Orthorhombic Mg2Ga2PN from first principles

This crystal was built from MgGaN (P4/nmm; itself a constructed crystal) by replacing 50% of the N by P in an ordered pattern.

r2SCAN: meta-GGA DFT (our DFT code), gave the structure
HSE06: hybrid DFT (our DFT code), relaxed for itself
PBEsol: plane-wave DFT (our DFT code), relaxed for itself
PET-OMAD-S: machine-learned potential, relaxed for itself

Computing times, on virtual CPUs of a shared AMD EPYC server
Method | k-points | One run
r2SCAN (our DFT code) | 7×7×7 | 84 s on 1 CPU
r2SCAN (VASP) | 7×7×7 | not given
PBEsol (our DFT code) | 7×7×7 | 55 s on 1 CPU
HSE06 (our DFT code) | 7×7×7 | 48 s on 12 CPUs
PET-OMAD-S | n/a | under 1 s on 1 CPU
One run is the wall time to compute the 12-atom cell from scratch, at fixed geometry with those k-points, plus any analysis of its bands, orbitals and charges, which differs between methods.

A machine-learned potential finds that this structure, once disturbed, distorts and gains at least 87 meV per atom. The formation energy's elemental references include orthorhombic P. HSE06 tends to make a metal's bands too wide and its moments too large, so a GGA is often nearer to measurement. The density of states is a broadened average over interpolated bands, and can be 20% or more from the value at the Fermi level itself.

The crystal is orthorhombic, Imma (No. 74), with a = 4.826 Å, b = 5.037 Å, c = 16.231 Å. Its sites are P 4e (0, 1/4, 0.3407); N 4e (0, 3/4, 0.1737); Mg 4e (0, 1/4, 0.6953), 4e (0, 1/4, 0.1818); Ga 4e (0, 1/4, 0.4809), 4e (0, 3/4, 0.0599).

At 0 K, r2SCAN finds it unstable, with imaginary vibration at the zone centre (down to 185i cm⁻¹).

Method | Formation energy (eV/atom) | Volume per atom (Å³) | Density of states within 0.4 eV of E_F (states/eV per atom)
r2SCAN | −0.371 | 16.44 | 0.18
HSE06 | −0.302 | 16.54 | 0.12
PBEsol | −0.314 | 16.24 | 0.24
PET-OMAD-S | −0.315 | 16.31 | n/a

It has no band gap in r2SCAN, and the states at the Fermi level are mainly Ga p and N p. It has none in HSE06 either. r2SCAN+D4 in our DFT code has no result, as its dispersion term jumps near this geometry.